Relaxed structures: P42/mnm RuO2(100) on F-43m AlSb(110)

2 cells of RuO2(100) on 1 of AlSb(110), with [010] along [1-10]; the film is strained by −0.9% and −2.4% in the plane and +2.2% along its normal. The learned potential PET-MAD placed the film on the substrate, for up to three pairs of terminations. DFT then relaxed up to 6 Å on each side of the interface, with the rest of the substrate held and the rest of the film rigid, and the same atoms of each slab alone.

The strained slab of P42/mnm RuO2(100) alone (24 O and 12 Ru atoms), relaxed in r2SCAN+rVV10:
36
Lattice="4.3594 0 0 0 6.1652 0 0 0 26.88" pbc="T T F"
O 4.343 1.056 6.761
O 4.343 4.138 6.761
Ru 0.527 2.597 7.716
Ru 0.527 5.679 7.716
O 1.505 1.055 8.562
O 1.505 4.138 8.562
O 3.662 2.597 9.145
O 3.662 5.679 9.145
Ru 2.787 1.056 10.008
Ru 2.787 4.138 10.008
O 1.902 2.597 10.876
O 1.902 5.679 10.876
O 4.08 1.056 11.43
O 4.08 4.138 11.43
Ru 0.582 2.597 12.304
Ru 0.582 5.68 12.304
O 1.439 1.055 13.194
O 1.439 4.138 13.194
O 3.617 2.6 13.68
O 3.617 5.683 13.68
Ru 2.78 1.049 14.581
Ru 2.78 4.131 14.581
O 1.922 2.59 15.452
O 1.922 5.673 15.452
O 4.103 1.052 15.997
O 4.103 4.134 15.997
Ru 0.614 2.593 16.875
Ru 0.614 5.676 16.875
O 1.49 1.052 17.741
O 1.49 4.134 17.741
O 3.689 2.591 18.321
O 3.689 5.674 18.321
Ru 2.716 1.047 19.167
Ru 2.716 4.13 19.167
O 2.126 2.588 20.091
O 2.126 5.671 20.091
